Relaxed surfaces of Cu2ZnSnO4 (C2/m)

Miller indices refer to the conventional cell with roughly a = 11.7 Å, b = 3.1 Å, c = 5.5 Å, beta = 99.0°. A slab's termination, or an adsorbate's site, needn't be the most stable one. Unless it was free, the lattice is the bulk crystal's, which may come from another functional.

A (111) slab (8 Cu, 16 O, 4 Sn and 4 Zn atoms), relaxed in r2SCAN:
32
Lattice="6.0584 0 0 0.075 6.3062 0 0 0 23.2115" pbc="T T F"
O 0.369 0.038 7.174
O 0.588 3.258 7.205
Cu 2.336 3.312 7.714
Zn 5.588 1.697 7.799
Sn 5.446 4.753 7.768
Cu 2.184 6.215 7.782
O 4.126 3.216 8.092
O 3.979 6.22 8.239
O 5.595 1.578 9.828
O 5.743 4.809 9.809
Sn 4.323 0.038 10.276
Zn 4.369 3.191 10.288
Cu 1.447 4.835 10.349
Cu 1.276 1.544 10.421
O 3.202 4.795 10.842
O 3.064 1.581 10.884
O 4.86 0.074 12.327
O 4.797 3.167 12.369
Cu 0.589 0.111 12.791
Sn 3.601 1.618 12.935
Cu 0.494 3.127 12.862
Zn 3.63 4.771 12.923
O 2.329 0.077 13.383
O 2.256 3.152 13.402
O 4.02 1.741 14.973
O 3.873 4.746 15.12
Cu 5.814 1.746 15.43
Sn 2.552 3.209 15.443
Zn 2.41 6.264 15.412
Cu 5.663 4.65 15.497
O 1.496 1.618 16.037
O 1.352 4.704 16.007

A (10-1) slab (8 Cu, 16 O, 4 Sn and 4 Zn atoms), relaxed in r2SCAN:
32
Lattice="3.1591 0 0 0 12.0356 0 0 0 23.3668" pbc="T T F"
O 0 0.566 7.182
O 0 6.49 7.249
Cu 0 8.229 7.606
Sn 1.58 11.407 7.75
Zn 1.58 5.553 7.773
Cu 0 2.279 7.899
O 0 10.059 7.868
O 0 4.033 8.361
O 1.58 11.666 9.74
O 1.58 5.745 9.968
Cu 1.58 1.407 10.254
Sn 0 4.448 10.329
Cu 1.58 7.502 10.533
Zn 0 10.477 10.452
O 1.58 3.146 10.864
O 1.58 9.281 10.996
O 0 4.846 12.371
O 0 10.981 12.503
Cu 0 6.624 12.834
Zn 1.58 3.649 12.915
Sn 1.58 9.678 13.037
Cu 0 0.684 13.113
O 0 8.381 13.399
O 0 2.46 13.626
O 1.58 10.094 15.005
O 1.58 4.068 15.499
Cu 1.58 11.848 15.468
Sn 0 2.72 15.617
Zn 0 8.574 15.594
Cu 1.58 5.897 15.761
O 1.58 7.637 16.118
O 1.58 1.525 16.185
